Relaxed point defects in Y2Ru2O7 (Fd-3m)

Each is one defect in a periodic cell, named by the atoms that it adds and removes. Nearby atoms may have rearranged, and its site needn't be the most stable one. Unless it was free, the lattice is the bulk crystal's, which may come from another functional.

One interstitial H atom (HO28Ru8Y8, net moment 0.1 μB), relaxed in r2SCAN with the lattice free:
45
Lattice="5.0884 5.0973 0.0119 5.0814 -5.0903 -0.0199 0.0079 -0.0318 -10.1826" pbc="T T T"
Ru 5.069 0.034 -10.1
Y 2.68 2.468 -10.099
O 3.819 -1.283 -9.3
O 6.412 -0.913 -8.998
O 1.291 1.246 -8.922
O 8.537 1.259 -8.932
O 6.382 3.407 -8.899
O 4.199 1.261 -8.847
O 3.851 3.803 -8.505
Y 5.083 -2.575 -7.671
Ru 7.641 -0.028 -7.667
Y 2.531 -0.038 -7.619
Ru 5.121 2.537 -7.62
O 6.375 1.246 -6.776
O 3.836 -1.301 -6.378
O 6.768 -1.3 -6.417
O 8.914 0.871 -6.402
O 6.012 3.797 -6.355
O 3.839 1.635 -6.346
O 1.285 1.25 -5.984
Ru 0.026 -0.028 -5.122
Y 5.094 -0.005 -5.127
Ru 2.548 2.528 -5.108
Y 7.627 2.535 -5.122
O 3.829 3.804 -4.228
O 4.193 -3.859 -3.891
O 6.359 -1.711 -3.875
O 1.28 -0.869 -3.827
O 3.448 1.261 -3.816
O 6.36 1.261 -3.815
O 3.807 -1.294 -3.45
Ru 5.055 -2.622 -2.645
Ru 2.533 0.022 -2.553
Y 7.747 0.023 -2.636
Y 5.102 2.56 -2.548
H 5.228 -0.475 -2.067
O 6.371 -3.742 -1.708
O 5.798 -1.043 -1.512
O 3.789 -3.467 -1.322
O 8.88 -1.273 -1.284
O 1.658 -1.233 -1.278
O 3.823 0.922 -1.264
O 6.328 1.329 -0.818
Y 5.071 -5.061 -0.028
Ru 2.532 -2.532 -0.015

One O vacancy (O55Ru16Y16), relaxed in r2SCAN:
87
Lattice="-10.1499 0 0 5.0749 -5.0749 -10.145 0 -20.2997 -20.2901" pbc="T T T"
O -3.796 -24.117 -29.177
Y -5.08 -22.859 -27.91
O -3.4 -21.585 -26.622
Y -7.569 -22.824 -25.342
Y 5.032 -20.313 -25.342
O -1.269 -21.568 -24.501
O -3.781 -21.993 -24.095
O 1.244 -21.144 -24.095
O -3.835 -19.054 -24.113
O -6.344 -21.568 -23.672
Y -2.528 -20.275 -22.835
Ru 2.509 -20.28 -22.831
Y -5.071 -17.771 -22.83
O 1.3 -19.062 -21.964
O -6.318 -19.396 -21.57
O -1.269 -18.653 -21.561
O -3.795 -19.016 -21.163
Ru -5.062 -20.296 -20.305
Y 0.014 -20.306 -20.319
Y -7.591 -17.791 -20.311
Ru -2.537 -17.758 -20.288
Ru 0 -15.23 -20.288
O -1.269 -16.494 -19.421
O -5.953 -19.025 -19.029
O -1.627 -19.028 -19.028
O -3.807 -16.871 -19.034
O 1.27 -16.116 -19.034
O -6.344 -16.494 -18.642
Ru -5.064 -17.729 -17.774
Ru -7.623 -15.258 -17.774
Y -2.533 -15.203 -17.764
O 1.229 -13.993 -16.908
O -4.212 -16.477 -16.477
O -1.269 -16.494 -16.504
O -6.357 -14.348 -16.522
O -1.29 -13.56 -16.478
O 3.806 -11.419 -16.439
O -3.832 -13.937 -16.089
Y 2.445 -12.78 -15.362
Ru -5.08 -15.209 -15.225
Ru -2.57 -12.659 -15.21
Ru 0.033 -10.178 -15.21
O -1.269 -11.419 -14.339
O -1.678 -13.942 -13.96
O -6.046 -13.825 -13.998
O -3.919 -11.74 -14.006
O 1.382 -11.097 -14.006
O 3.509 -9.012 -13.998
O -0.859 -8.896 -13.96
Ru -5.145 -12.616 -12.7
Ru -7.542 -10.221 -12.7
Y -2.541 -10.141 -12.685
Y -5.084 -7.637 -12.69
Ru 0.029 -7.632 -12.686
O 1.238 -8.85 -11.819
O -8.465 -11.418 -11.427
O -4.222 -11.419 -11.427
O -1.269 -11.419 -11.425
O -6.343 -9.259 -11.416
O -1.294 -8.516 -11.425
O -3.427 -6.38 -11.438
O -3.817 -8.896 -11.018
Y -0.021 -10.121 -10.166
Ru -2.55 -7.616 -10.16
Y 2.524 -7.606 -10.174
O -1.269 -6.344 -9.289
O -8.891 -8.87 -8.887
O -5.985 -8.884 -8.883
O -1.66 -8.887 -8.884
O -3.807 -6.755 -8.884
O 1.269 -5.932 -8.884
O -6.344 -6.344 -8.505
Ru -5.098 -7.61 -7.631
Y -0.019 -7.617 -7.621
Ru -7.59 -5.077 -7.631
Y -2.519 -5.07 -7.621
O 1.309 -3.77 -6.763
O -8.47 -6.342 -6.386
O -4.218 -6.345 -6.386
O -1.255 -3.414 -6.377
O -6.322 -4.202 -6.333
O -3.78 -3.825 -5.944
Y 0.092 -4.982 -5.217
Ru -2.532 -2.553 -5.08
O -8.852 -3.783 -3.823
O -1.269 -1.269 -1.289
O -4.185 -1.232 -1.293
